Relaxed structures: Pnma GdAlO3(110) on P63/mmc InSe(0001)

2 cells of GdAlO3(110) on 7 of InSe(0001), with [1-1-1] along [5-4-10]; the film is strained by +2.1% and +1.5% in the plane and −0.4% along its normal. The learned potential PET-MAD placed the film on the substrate, for up to three pairs of terminations. DFT then relaxed up to 6 Å on each side of the interface, with the rest of the substrate held and the rest of the film rigid, and the same atoms of each slab alone.

The interface (36 Al, 36 Gd, 42 In, 108 O and 42 Se atoms), relaxed in r2SCAN+rVV10:
264
Lattice="-2.0128 10.4589 0 -8.0513 -6.9726 0 0 0 57.6" pbc="T T F"
Se -8.045 -4.643 6.639
Se -6.032 -1.156 6.639
Se -2.006 -1.156 6.639
Se -8.045 2.33 6.639
Se -4.019 2.33 6.639
Se -6.032 5.816 6.639
Se -2.006 5.816 6.639
In -8.045 -2.317 7.909
In -4.02 -2.317 7.909
In -6.033 1.17 7.909
In -2.007 1.17 7.909
In -8.045 4.656 7.909
In -4.02 4.656 7.909
In -2.007 8.142 7.909
In -8.051 -2.324 10.706
In -4.026 -2.324 10.706
In -6.038 1.162 10.706
In -2.013 1.162 10.706
In -8.051 4.648 10.706
In -4.026 4.648 10.706
In -2.013 8.135 10.706
Se -8.051 -4.648 11.974
Se -6.038 -1.162 11.974
Se -2.013 -1.162 11.974
Se -8.051 2.324 11.974
Se -4.026 2.324 11.974
Se -6.038 5.811 11.974
Se -2.013 5.811 11.974
Se -8.051 -2.324 15.103
Se -4.026 -2.324 15.103
Se -6.038 1.162 15.103
Se -2.013 1.162 15.103
Se -8.051 4.648 15.103
Se -4.026 4.648 15.103
Se -2.013 8.135 15.103
In -8.051 -4.648 16.371
In -6.038 -1.162 16.371
In -2.013 -1.162 16.371
In -8.051 2.324 16.371
In -4.026 2.324 16.371
In -6.038 5.811 16.371
In -2.013 5.811 16.371
In -8.051 -4.648 19.162
In -6.038 -1.162 19.162
In -2.013 -1.162 19.162
In -8.051 2.324 19.162
In -4.026 2.324 19.162
In -6.038 5.811 19.162
In -2.013 5.811 19.162
Se -8.051 -2.324 20.429
Se -4.026 -2.324 20.429
Se -6.038 1.162 20.429
Se -2.013 1.162 20.429
Se -8.051 4.648 20.429
Se -4.026 4.648 20.429
Se -2.013 8.135 20.429
Se -8.051 -4.648 23.558
Se -6.038 -1.162 23.558
Se -2.013 -1.162 23.558
Se -8.051 2.324 23.558
Se -4.026 2.324 23.558
Se -6.038 5.811 23.558
Se -2.013 5.811 23.558
In -4.037 -2.325 24.802
In -6.028 1.158 24.835
In -2.011 1.175 24.821
In -8.053 4.645 24.844
In -4.033 4.649 24.788
In -2.003 8.135 24.812
In -8.045 -2.332 24.867
In -4.112 4.698 27.546
In -4.184 -2.377 27.566
In -6.053 1.157 27.638
In -1.977 1.289 27.613
In -8.066 4.616 27.648
In -1.911 8.16 27.593
In -8.018 -2.371 27.689
Se -2.063 -1.173 28.628
Se -2.053 5.809 28.774
Se -8.011 2.307 28.947
Se -4.013 2.402 28.902
Se -6.067 5.828 28.915
Se -8.023 -4.681 28.971
Se -6.047 -1.146 28.956
O -8.742 -2.6 31.28
O -9.756 2.754 31.259
Gd -2.895 4.31 31.501
Gd -1.876 -0.875 31.575
O -2.236 1.314 31.771
O -3.227 6.51 31.797
O -4.16 -0.492 31.919
O -5.151 4.723 31.924
Al -3.836 1.111 32.717
Al -8.981 2.986 32.749
Al -4.829 6.327 32.729
Al -7.97 -2.261 32.751
O -3.32 2.964 33.33
O -4.326 8.18 33.346
O -4.444 -3.83 33.557
O -7.305 -3.655 33.643
O -7.049 -0.978 33.557
O -5.457 1.406 33.556
O -8.329 1.573 33.626
Gd -1.058 1.877 33.598
O -8.05 4.249 33.572
Gd -2.061 7.073 33.628
Gd -4.739 -1.573 33.76
O -0.463 -0.339 33.752
Gd -5.744 3.659 33.768
O -1.459 4.874 33.758
O -3.019 0.278 34.127
O -4.033 5.502 34.148
Al -5.891 -4.558 34.542
Al -6.904 0.674 34.535
Al -1.91 -1.066 34.816
Al -2.917 4.159 34.813
O -1.728 2.873 35.501
O -2.733 8.111 35.507
Gd -7.99 -2.271 35.665
O -5.61 -0.258 35.729
Gd -9.002 2.961 35.662
O -6.612 4.972 35.735
O -7.32 -5.247 35.801
O -5.81 -3.011 35.787
O -3.375 -1.79 35.75
O -8.329 -0.018 35.793
O -6.824 2.219 35.783
O -4.378 3.428 35.751
Gd -3.836 1.228 36.004
Gd -4.85 6.466 36.007
O -1.48 0.184 36.163
O -2.481 5.414 36.16
Al -4.906 -1.664 36.83
Al -5.911 3.563 36.831
Al -0.889 1.834 36.861
Al -1.896 7.065 36.865
O -8.274 -3.47 37.584
O -9.281 1.76 37.584
Gd -6.059 -4.537 37.736
Gd -7.065 0.692 37.736
O -2.538 1.986 37.845
O -3.545 7.216 37.845
O -4.277 -3.137 37.941
O -3.926 -0.375 37.914
O -5.283 2.092 37.941
O -4.933 4.854 37.914
O -6.407 -1.476 38.017
O -7.413 3.753 38.017
Gd -1.747 -1.005 38.116
Gd -2.753 4.225 38.116
O -8.11 -6.141 38.256
O -9.116 -0.911 38.256
Al -7.909 -2.247 38.994
Al -3.883 1.239 38.995
Al -8.915 2.983 38.994
Al -4.889 6.468 38.995
O -6.7 -3.581 39.733
O -7.707 1.648 39.733
Gd -5.013 -1.747 39.873
Gd -6.019 3.483 39.873
O -2.481 0.387 40.048
O -1.359 3.955 39.971
O -3.488 5.617 40.048
O -2.365 9.185 39.971
O -2.835 -2.377 40.076
O -5.227 0.492 40.144
O -3.841 2.853 40.076
O -6.234 5.722 40.144
Gd -0.7 1.787 40.252
Gd -1.706 7.016 40.252
O -7.543 -1.024 40.406
O -8.55 4.205 40.406
Al -5.879 -4.568 41.137
Al -1.854 -1.082 41.136
Al -6.886 0.662 41.137
Al -2.86 4.148 41.136
O -5.222 -2.882 41.867
O -6.228 2.347 41.867
Gd -4.013 1.28 42.019
Gd -5.019 6.509 42.019
O -7.537 -4.399 42.128
O -8.543 0.831 42.128
O -0.874 0.212 42.197
O -2.23 2.679 42.224
O -1.88 5.442 42.197
O -3.237 7.909 42.224
O -3.354 -0.889 42.299
O -4.36 4.341 42.299
Gd -7.752 -2.16 42.398
Gd -8.758 3.069 42.398
O -6.063 -0.324 42.538
O -7.07 4.906 42.538
Al -4.856 -1.659 43.276
Al -0.83 1.826 43.278
Al -5.862 3.57 43.276
Al -1.837 7.056 43.278
O -3.648 -2.994 44.016
O -4.654 2.235 44.016
Gd -1.96 -1.159 44.155
Gd -2.967 4.07 44.155
O -7.48 -5.998 44.33
O -6.357 -2.43 44.254
O -8.486 -0.768 44.33
O -7.364 2.8 44.254
O -2.175 1.08 44.427
O -0.788 3.44 44.359
O -3.181 6.309 44.427
O -1.795 8.67 44.359
Gd -5.699 -4.598 44.535
Gd -6.705 0.631 44.535
O -4.49 -0.437 44.688
O -5.497 4.793 44.688
Al -7.848 -2.239 45.443
Al -3.833 1.244 45.407
Al -8.854 2.99 45.443
Al -4.839 6.474 45.407
O -3.223 2.922 46.065
O -4.229 8.152 46.065
Gd -0.884 1.842 46.227
Gd -1.891 7.071 46.227
O -4.465 -3.844 46.432
O -5.472 1.385 46.432
O -7.184 -3.677 46.534
O -6.909 -0.906 46.485
O -8.19 1.552 46.534
O -7.915 4.324 46.485
O -1.327 4.905 46.527
O -2.334 10.134 46.527
Gd -4.753 -1.612 46.608
Gd -5.76 3.617 46.608
O -2.998 0.211 46.776
O -4.005 5.44 46.776
Al -1.783 -1.095 47.435
Al -2.79 4.135 47.435
Al -5.847 -4.559 47.723
Al -6.854 0.671 47.723
O -1.663 2.765 48.086
O -2.67 7.994 48.086
Gd -8.02 -2.314 48.479
O -3.233 -1.867 48.488
Gd -9.026 2.915 48.479
O -4.239 3.363 48.488
O -5.388 -0.194 48.615
O -6.394 5.035 48.615
O -7.264 -5.327 48.74
O -5.749 -2.871 48.683
O -8.27 -0.097 48.74
Gd -3.593 1.192 48.674
O -6.755 2.359 48.683
Gd -4.6 6.422 48.674
O -1.405 0.084 48.919
O -2.411 5.313 48.919
Al -4.771 -1.627 49.501
Al -0.839 1.991 49.525
Al -5.777 3.602 49.501
Al -1.846 7.22 49.525
O -8.611 -3.352 50.301
O -9.618 1.878 50.301
O -2.43 1.786 50.473
O -3.436 7.016 50.473
Gd -1.821 -1.288 50.645
Gd -2.828 3.941 50.645
O -3.945 -1.297 50.953
O -4.951 3.933 50.953

The strained slab of Pnma GdAlO3(110) alone (36 Al, 36 Gd and 108 O atoms), relaxed in r2SCAN+rVV10:
180
Lattice="-2.0128 10.4589 0 -8.0513 -6.9726 0 0 0 33.6" pbc="T T F"
O -8.716 -2.536 6.945
O -9.723 2.696 6.945
Gd -1.808 -0.85 7.245
Gd -2.815 4.379 7.245
O -2.193 1.338 7.443
O -3.199 6.567 7.444
O -4.1 -0.471 7.598
O -5.106 4.759 7.598
Al -7.921 -2.215 8.405
Al -3.785 1.132 8.391
Al -8.928 3.015 8.405
Al -4.791 6.362 8.392
O -3.264 3.001 9.009
O -4.27 8.23 9.009
O -4.396 -3.788 9.227
O -7.002 -0.94 9.231
O -5.403 1.442 9.227
O -8.009 4.289 9.231
O -7.266 -3.612 9.306
O -8.273 1.618 9.306
Gd -1.01 1.912 9.27
Gd -2.016 7.141 9.271
Gd -4.695 -1.536 9.43
O -0.42 -0.301 9.41
Gd -5.701 3.693 9.43
O -1.426 4.928 9.41
O -2.97 0.32 9.806
O -3.976 5.549 9.807
Al -5.847 -4.517 10.207
Al -6.854 0.712 10.207
Al -1.863 -1.025 10.487
Al -2.869 4.205 10.487
O -1.675 2.919 11.167
O -2.681 8.149 11.167
Gd -7.945 -2.228 11.324
Gd -8.952 3.001 11.324
O -3.325 -1.753 11.417
O -5.558 -0.215 11.399
O -4.331 3.476 11.417
O -6.564 5.014 11.399
O -7.271 -5.206 11.462
O -5.766 -2.968 11.453
O -8.278 0.024 11.462
O -6.773 2.261 11.452
Gd -3.791 1.275 11.671
Gd -4.798 6.505 11.671
O -1.423 0.223 11.83
O -2.43 5.452 11.83
Al -4.857 -1.622 12.497
Al -0.837 1.878 12.528
Al -5.863 3.607 12.497
Al -1.843 7.107 12.529
O -8.223 -3.425 13.25
O -9.229 1.804 13.25
Gd -6.007 -4.493 13.402
Gd -7.013 0.737 13.402
O -2.486 2.031 13.511
O -3.493 7.26 13.511
O -4.225 -3.093 13.607
O -3.875 -0.331 13.58
O -5.231 2.137 13.607
O -4.881 4.899 13.58
O -6.355 -1.431 13.682
O -7.361 3.798 13.682
Gd -1.695 -0.96 13.781
Gd -2.702 4.269 13.781
O -8.058 -6.096 13.921
O -9.064 -0.866 13.921
Al -7.857 -2.202 14.659
Al -3.831 1.283 14.66
Al -8.863 3.027 14.659
Al -4.837 6.513 14.66
O -6.648 -3.537 15.399
O -7.655 1.692 15.399
Gd -4.961 -1.702 15.538
Gd -5.968 3.527 15.538
O -1.307 4 15.636
O -2.313 9.229 15.636
O -2.783 -2.332 15.742
O -2.429 0.432 15.713
O -3.789 2.897 15.742
O -3.436 5.661 15.713
O -5.175 0.537 15.809
O -6.182 5.766 15.809
Gd -0.648 1.831 15.917
Gd -1.655 7.061 15.917
O -7.491 -0.979 16.071
O -8.498 4.25 16.071
Al -5.827 -4.523 16.802
Al -1.802 -1.037 16.801
Al -6.834 0.706 16.802
Al -2.808 4.192 16.801
O -5.17 -2.838 17.532
O -6.176 2.392 17.532
Gd -3.961 1.324 17.685
Gd -4.967 6.554 17.685
O -7.485 -4.354 17.793
O -8.491 0.875 17.793
O -0.822 0.257 17.862
O -2.179 2.724 17.889
O -1.828 5.486 17.862
O -3.185 7.954 17.889
O -3.302 -0.844 17.965
O -4.308 4.385 17.965
Gd -7.7 -2.116 18.064
Gd -8.707 3.114 18.064
O -6.011 -0.279 18.204
O -7.018 4.95 18.204
Al -4.804 -1.615 18.942
Al -0.778 1.871 18.943
Al -5.81 3.615 18.942
Al -1.785 7.1 18.943
O -3.596 -2.949 19.681
O -4.602 2.28 19.681
Gd -1.908 -1.115 19.821
Gd -2.915 4.115 19.821
O -6.305 -2.385 19.919
O -7.312 2.844 19.919
O -7.428 -5.953 19.996
O -8.434 -0.724 19.996
O -0.736 3.485 20.024
O -1.743 8.714 20.024
O -2.123 1.124 20.092
O -3.129 6.354 20.092
Gd -5.647 -4.554 20.2
Gd -6.653 0.676 20.2
O -4.439 -0.392 20.354
O -5.445 4.837 20.354
Al -7.796 -2.194 21.108
Al -3.781 1.289 21.073
Al -8.802 3.035 21.108
Al -4.787 6.518 21.073
O -3.171 2.967 21.731
O -4.178 8.196 21.731
Gd -0.832 1.886 21.892
Gd -1.839 7.116 21.892
O -4.413 -3.799 22.098
O -5.42 1.43 22.098
O -7.132 -3.633 22.199
O -6.857 -0.861 22.151
O -8.139 1.597 22.199
O -7.863 4.368 22.151
O -1.275 4.949 22.192
O -2.282 10.179 22.192
Gd -4.701 -1.567 22.273
Gd -5.708 3.662 22.273
O -2.946 0.255 22.441
O -3.953 5.485 22.441
Al -1.731 -1.05 23.101
Al -2.738 4.179 23.101
Al -5.795 -4.514 23.388
Al -6.802 0.716 23.388
O -1.611 2.81 23.752
O -2.618 8.039 23.752
Gd -7.968 -2.269 24.145
Gd -8.974 2.96 24.145
O -3.181 -1.822 24.154
O -4.187 3.407 24.154
O -5.697 -2.826 24.349
O -5.336 -0.15 24.281
Gd -3.542 1.237 24.34
O -6.703 2.403 24.349
O -6.343 5.08 24.281
Gd -4.548 6.466 24.34
O -7.212 -5.282 24.405
O -8.218 -0.053 24.405
O -1.353 0.128 24.585
O -2.36 5.358 24.585
Al -4.719 -1.583 25.166
Al -0.788 2.036 25.19
Al -5.725 3.647 25.166
Al -1.794 7.265 25.19
O -8.56 -3.307 25.966
O -9.566 1.922 25.966
O -2.378 1.831 26.139
O -3.384 7.06 26.139
Gd -1.77 -1.243 26.31
Gd -2.776 3.986 26.31
O -3.893 -1.252 26.618
O -4.899 3.977 26.618

The interface (36 Al, 36 Gd, 42 In, 108 O and 42 Se atoms), relaxed in r2SCAN+rVV10:
264
Lattice="-2.0128 10.4589 0 -8.0513 -6.9726 0 0 0 57.6" pbc="T T F"
Se -8.045 -4.643 6.889
Se -6.032 -1.156 6.889
Se -2.006 -1.156 6.889
Se -8.045 2.33 6.889
Se -4.019 2.33 6.889
Se -6.032 5.816 6.889
Se -2.006 5.816 6.889
In -8.045 -2.317 8.158
In -4.02 -2.317 8.158
In -6.033 1.17 8.158
In -2.007 1.17 8.158
In -8.045 4.656 8.158
In -4.02 4.656 8.158
In -2.007 8.142 8.158
In -8.051 -2.324 10.956
In -4.026 -2.324 10.956
In -6.038 1.162 10.956
In -2.013 1.162 10.956
In -8.051 4.648 10.956
In -4.026 4.648 10.956
In -2.013 8.135 10.956
Se -8.051 -4.648 12.224
Se -6.038 -1.162 12.224
Se -2.013 -1.162 12.224
Se -8.051 2.324 12.224
Se -4.026 2.324 12.224
Se -6.038 5.811 12.224
Se -2.013 5.811 12.224
Se -8.051 -2.324 15.353
Se -4.026 -2.324 15.353
Se -6.038 1.162 15.353
Se -2.013 1.162 15.353
Se -8.051 4.648 15.353
Se -4.026 4.648 15.353
Se -2.013 8.135 15.353
In -8.051 -4.648 16.62
In -6.038 -1.162 16.62
In -2.013 -1.162 16.62
In -8.051 2.324 16.62
In -4.026 2.324 16.62
In -6.038 5.811 16.62
In -2.013 5.811 16.62
In -8.051 -4.648 19.411
In -6.038 -1.162 19.411
In -2.013 -1.162 19.411
In -8.051 2.324 19.411
In -4.026 2.324 19.411
In -6.038 5.811 19.411
In -2.013 5.811 19.411
Se -8.051 -2.324 20.679
Se -4.026 -2.324 20.679
Se -6.038 1.162 20.679
Se -2.013 1.162 20.679
Se -8.051 4.648 20.679
Se -4.026 4.648 20.679
Se -2.013 8.135 20.679
Se -8.051 -4.648 23.808
Se -6.038 -1.162 23.808
Se -2.013 -1.162 23.808
Se -8.051 2.324 23.808
Se -4.026 2.324 23.808
Se -6.038 5.811 23.808
Se -2.013 5.811 23.808
In -4.026 -2.311 25.049
In -8.049 -2.325 25.096
In -6.036 1.164 25.084
In -2.017 1.17 25.07
In -8.066 4.641 25.075
In -4.02 4.644 25.066
In -2.004 8.125 25.064
In -4.059 -2.26 27.819
In -2.008 1.203 27.846
In -3.932 4.56 27.846
In -1.956 8.039 27.838
In -8.047 -2.353 27.905
In -6.011 1.152 27.885
In -8.166 4.573 27.863
Se -6.053 5.799 28.89
Se -1.952 -1.175 28.999
Se -8.079 -4.665 29.182
Se -6.029 -1.162 29.177
Se -8.05 2.275 29.155
Se -4.014 2.301 29.191
Se -2.012 5.766 29.18
O -8.947 4.215 31.731
O -4.918 7.678 31.718
O -6.729 -3.279 31.785
O -2.73 0.216 31.801
O -6.071 4.137 31.828
Gd -6.612 6.293 31.799
O -2.041 7.664 31.812
Gd -2.605 9.803 31.776
Al -7.578 3.571 32.696
Al -3.543 7.07 32.686
Al -6.591 -1.965 32.899
Al -2.573 1.529 32.908
O -6.335 -0.256 33.201
O -2.313 3.237 33.198
Gd -7.602 -4.623 33.632
Gd -3.584 -1.131 33.634
Gd -8.659 0.356 33.572
Gd -4.645 3.828 33.578
O -5.181 -2.721 33.717
O -1.151 0.767 33.704
O -9.017 2.612 33.731
O -4.993 6.092 33.733
O -6.467 2.463 33.765
O -7.528 5.037 33.801
O -2.432 5.965 33.751
O -3.505 8.537 33.785
O -8.008 -2.215 33.954
O -3.984 1.28 33.969
Al -5.723 0.961 34.67
Al -1.696 4.449 34.661
Al -6.613 6.3 34.821
Al -2.588 9.788 34.815
O -7.397 0.713 35.518
O -3.369 4.205 35.515
O -4.954 -0.497 35.647
O -0.928 2.99 35.645
Gd -7.611 3.215 35.674
Gd -3.585 6.696 35.668
O -6.252 -4.025 35.832
O -2.229 -0.537 35.826
O -7.735 -6.414 35.891
O -3.706 -2.929 35.893
O -5.991 4.846 35.89
O -1.968 8.332 35.885
Gd -6.824 -1.81 36.037
Gd -2.796 1.679 36.041
O -5.198 2.255 36.122
O -1.171 5.739 36.118
Al -7.698 -4.775 36.842
Al -3.672 -1.29 36.842
Al -8.69 0.456 36.892
Al -4.663 3.944 36.894
O -8.19 2.184 37.62
O -4.165 5.67 37.62
Gd -6.566 6.202 37.772
Gd -2.54 9.689 37.772
O -7.309 -0.44 37.881
O -3.284 3.047 37.881
O -7.68 -3.154 37.95
O -5.087 -2.054 37.977
O -3.654 0.333 37.95
O -1.062 1.432 37.977
O -6.412 -5.553 38.052
O -2.386 -2.066 38.052
Gd -5.756 1.186 38.152
Gd -1.73 4.672 38.152
O -5.946 3.674 38.291
O -1.92 7.16 38.291
Al -6.715 -1.858 39.031
Al -2.69 1.628 39.031
Al -7.721 3.371 39.03
Al -3.696 6.858 39.03
O -9.496 3.07 39.769
O -5.471 6.556 39.769
Gd -7.674 -4.904 39.908
Gd -3.649 -1.417 39.908
O -7.018 1.837 40.007
O -2.993 5.324 40.007
O -8.343 -1.661 40.084
O -5.75 -0.565 40.112
O -4.317 1.826 40.084
O -1.724 2.922 40.112
O -6.121 -3.277 40.18
O -2.095 0.21 40.18
Gd -8.877 0.541 40.288
Gd -4.851 4.027 40.288
O -7.252 4.558 40.442
O -3.226 8.044 40.442
Al -5.72 1.06 41.171
Al -1.694 4.546 41.171
Al -6.726 6.289 41.173
Al -2.7 9.776 41.173
O -8.213 -5.925 41.903
O -4.187 -2.439 41.903
Gd -6.588 -1.907 42.055
Gd -2.562 1.58 42.055
O -9.345 1.91 42.164
O -5.689 2.683 42.233
O -5.319 5.397 42.164
O -1.663 6.169 42.233
O -8.447 -3.203 42.335
O -7.122 0.296 42.26
O -4.421 0.283 42.335
O -3.097 3.782 42.26
Gd -7.791 3.536 42.434
Gd -3.765 7.022 42.434
O -5.969 -4.435 42.574
O -1.943 -0.949 42.574
Al -7.744 -4.737 43.312
Al -3.718 -1.251 43.312
Al -8.75 0.492 43.313
Al -4.725 3.978 43.313
O -5.493 -1.552 44.052
O -1.467 1.934 44.052
Gd -5.684 0.933 44.191
Gd -1.658 4.419 44.191
O -9.053 4.187 44.289
O -5.028 7.674 44.289
O -7.785 1.785 44.395
O -6.353 4.176 44.366
O -3.759 5.272 44.395
O -2.327 7.662 44.366
O -8.156 -0.927 44.462
O -4.13 2.559 44.462
Gd -4.874 -4.082 44.57
Gd -0.848 -0.596 44.57
O -7.274 -3.551 44.724
O -3.249 -0.064 44.724
Al -6.751 -1.818 45.451
Al -2.725 1.669 45.451
Al -7.769 3.427 45.499
Al -3.743 6.914 45.499
O -6.216 -0.083 46.181
O -2.19 3.403 46.181
Gd -8.615 0.438 46.264
Gd -4.589 3.925 46.264
O -5.375 -2.708 46.399
O -1.35 0.778 46.399
O -7.76 5.08 46.426
O -3.734 8.566 46.426
O -9.2 2.622 46.534
O -5.175 6.109 46.534
Gd -7.844 -4.541 46.69
Gd -3.819 -1.055 46.69
O -6.466 2.664 46.705
O -2.441 6.15 46.705
O -8.032 -2.047 46.852
O -4.006 1.439 46.852
Al -4.84 -4.155 47.513
Al -0.814 -0.668 47.513
Al -5.726 1.176 47.661
Al -1.7 4.662 47.661
O -7.51 0.854 48.334
O -3.484 4.34 48.334
O -7.911 -6.39 48.566
O -6.456 -3.906 48.566
O -3.885 -2.904 48.566
O -5.023 -0.354 48.565
O -2.43 -0.42 48.566
O -0.998 3.132 48.565
Gd -7.886 3.229 48.651
O -6.373 4.848 48.671
Gd -3.86 6.715 48.651
O -2.347 8.334 48.671
Gd -6.85 -1.69 48.816
Gd -2.824 1.796 48.816
O -9.154 -1.1 49.155
O -5.129 2.387 49.155
Al -8.931 0.627 49.415
Al -4.906 4.114 49.415
Al -7.953 -4.914 49.673
Al -3.928 -1.428 49.673
Gd -4.888 -4.152 50.496
O -5.447 -2.046 50.503
Gd -0.862 -0.665 50.496
O -1.422 1.441 50.503
O -8.756 1.99 50.476
O -4.73 5.477 50.476
O -6.616 -5.354 50.738
O -2.591 -1.868 50.738

The strained slab of Pnma GdAlO3(110) alone (36 Al, 36 Gd and 108 O atoms), relaxed in r2SCAN+rVV10:
180
Lattice="-2.0128 10.4589 0 -8.0513 -6.9726 0 0 0 33.6" pbc="T T F"
O -8.935 4.166 7.349
O -4.875 7.616 7.313
Gd -6.595 6.298 7.446
Gd -2.585 9.782 7.446
O -6.717 -3.292 7.452
O -2.702 0.179 7.462
O -6.059 4.162 7.469
O -2.011 7.654 7.471
Al -7.563 3.574 8.33
Al -3.521 7.054 8.319
Al -6.578 -1.973 8.556
Al -2.559 1.505 8.559
O -6.325 -0.266 8.863
O -2.302 3.215 8.854
Gd -8.652 0.342 9.221
Gd -4.631 3.83 9.215
Gd -7.597 -4.621 9.268
Gd -3.571 -1.134 9.311
O -5.152 -2.728 9.351
O -1.131 0.755 9.354
O -6.456 2.466 9.404
O -9.016 2.602 9.387
O -7.527 5.037 9.44
O -2.429 5.946 9.396
O -4.996 6.087 9.383
O -3.499 8.518 9.432
O -7.997 -2.219 9.612
O -3.974 1.267 9.619
Al -5.719 0.958 10.318
Al -1.691 4.439 10.312
Al -6.608 6.295 10.469
Al -2.579 9.78 10.467
O -7.395 0.716 11.168
O -3.369 4.199 11.163
O -4.952 -0.501 11.301
O -0.924 2.986 11.296
Gd -7.609 3.21 11.318
Gd -3.583 6.691 11.312
O -7.732 -6.42 11.548
O -6.25 -4.023 11.476
O -3.703 -2.929 11.543
O -2.231 -0.539 11.469
O -5.994 4.846 11.542
O -1.972 8.329 11.541
Gd -6.827 -1.809 11.693
Gd -2.796 1.681 11.693
O -5.198 2.253 11.771
O -1.173 5.739 11.768
Al -7.696 -4.777 12.49
Al -3.672 -1.291 12.496
Al -8.691 0.458 12.544
Al -4.665 3.944 12.544
O -8.191 2.187 13.271
O -4.165 5.673 13.271
Gd -6.566 6.205 13.424
Gd -2.54 9.691 13.424
O -7.31 -0.437 13.532
O -3.284 3.05 13.532
O -7.68 -3.151 13.601
O -5.088 -2.051 13.628
O -3.654 0.335 13.601
O -1.062 1.435 13.628
O -6.412 -5.55 13.704
O -2.386 -2.064 13.704
Gd -5.756 1.189 13.803
Gd -1.73 4.675 13.803
O -5.947 3.677 13.943
O -1.921 7.163 13.943
Al -6.715 -1.855 14.682
Al -2.69 1.631 14.682
Al -7.721 3.374 14.681
Al -3.696 6.861 14.681
O -9.496 3.073 15.42
O -5.471 6.559 15.42
Gd -7.675 -4.901 15.56
Gd -3.649 -1.414 15.56
O -8.344 -1.658 15.735
O -7.018 1.84 15.658
O -4.318 1.829 15.735
O -2.993 5.326 15.658
O -6.121 -3.274 15.831
O -5.75 -0.562 15.763
O -2.095 0.212 15.831
O -1.724 2.925 15.763
Gd -8.877 0.544 15.939
Gd -4.852 4.03 15.939
O -7.252 4.561 16.093
O -3.227 8.047 16.093
Al -5.72 1.063 16.823
Al -1.694 4.549 16.823
Al -6.726 6.292 16.824
Al -2.7 9.778 16.824
O -8.213 -5.922 17.554
O -4.187 -2.436 17.554
Gd -6.588 -1.904 17.706
Gd -2.563 1.583 17.706
O -9.345 1.913 17.815
O -5.319 5.4 17.815
O -7.123 0.298 17.911
O -5.689 2.685 17.884
O -3.097 3.785 17.911
O -1.664 6.172 17.884
O -8.447 -3.2 17.986
O -4.422 0.286 17.986
Gd -7.791 3.539 18.085
Gd -3.765 7.025 18.085
O -5.969 -4.432 18.225
O -1.943 -0.946 18.225
Al -7.744 -4.734 18.964
Al -3.718 -1.248 18.964
Al -8.751 0.494 18.965
Al -4.725 3.981 18.965
O -5.493 -1.55 19.703
O -1.468 1.937 19.703
Gd -5.684 0.936 19.842
Gd -1.659 4.422 19.842
O -9.054 4.19 19.941
O -5.028 7.676 19.941
O -7.785 1.788 20.046
O -6.353 4.179 20.017
O -3.76 5.275 20.046
O -2.327 7.665 20.017
O -8.156 -0.924 20.114
O -4.131 2.562 20.114
Gd -4.874 -4.079 20.222
Gd -0.848 -0.593 20.222
O -7.274 -3.548 20.375
O -3.249 -0.061 20.375
Al -6.751 -1.815 21.102
Al -2.726 1.671 21.102
Al -7.769 3.43 21.15
Al -3.744 6.917 21.15
O -6.216 -0.08 21.832
O -2.191 3.406 21.832
Gd -8.615 0.441 21.915
Gd -4.59 3.928 21.915
O -5.375 -2.705 22.05
O -1.35 0.781 22.05
O -7.76 5.083 22.077
O -3.734 8.569 22.077
O -9.201 2.625 22.185
O -5.175 6.111 22.185
Gd -7.845 -4.538 22.341
Gd -3.819 -1.052 22.341
O -6.467 2.667 22.356
O -2.441 6.153 22.356
O -8.032 -2.044 22.504
O -4.007 1.442 22.504
Al -4.84 -4.152 23.164
Al -0.815 -0.665 23.164
Al -5.726 1.179 23.313
Al -1.7 4.665 23.313
O -7.51 0.857 23.985
O -3.485 4.343 23.985
O -7.911 -6.387 24.218
O -6.456 -3.903 24.217
O -3.885 -2.901 24.218
O -5.024 -0.351 24.216
O -2.43 -0.417 24.217
O -0.998 3.135 24.216
Gd -7.886 3.232 24.303
O -6.373 4.851 24.322
Gd -3.86 6.718 24.303
O -2.348 8.337 24.322
Gd -6.85 -1.687 24.467
Gd -2.824 1.799 24.467
O -9.155 -1.097 24.806
O -5.129 2.389 24.806
Al -8.932 0.63 25.066
Al -4.906 4.116 25.066
Al -7.954 -4.912 25.324
Al -3.928 -1.425 25.324
Gd -4.888 -4.149 26.147
Gd -0.862 -0.662 26.147
O -8.756 1.993 26.127
O -4.731 5.48 26.127
O -5.448 -2.043 26.154
O -1.422 1.444 26.154
O -6.616 -5.351 26.389
O -2.591 -1.865 26.389
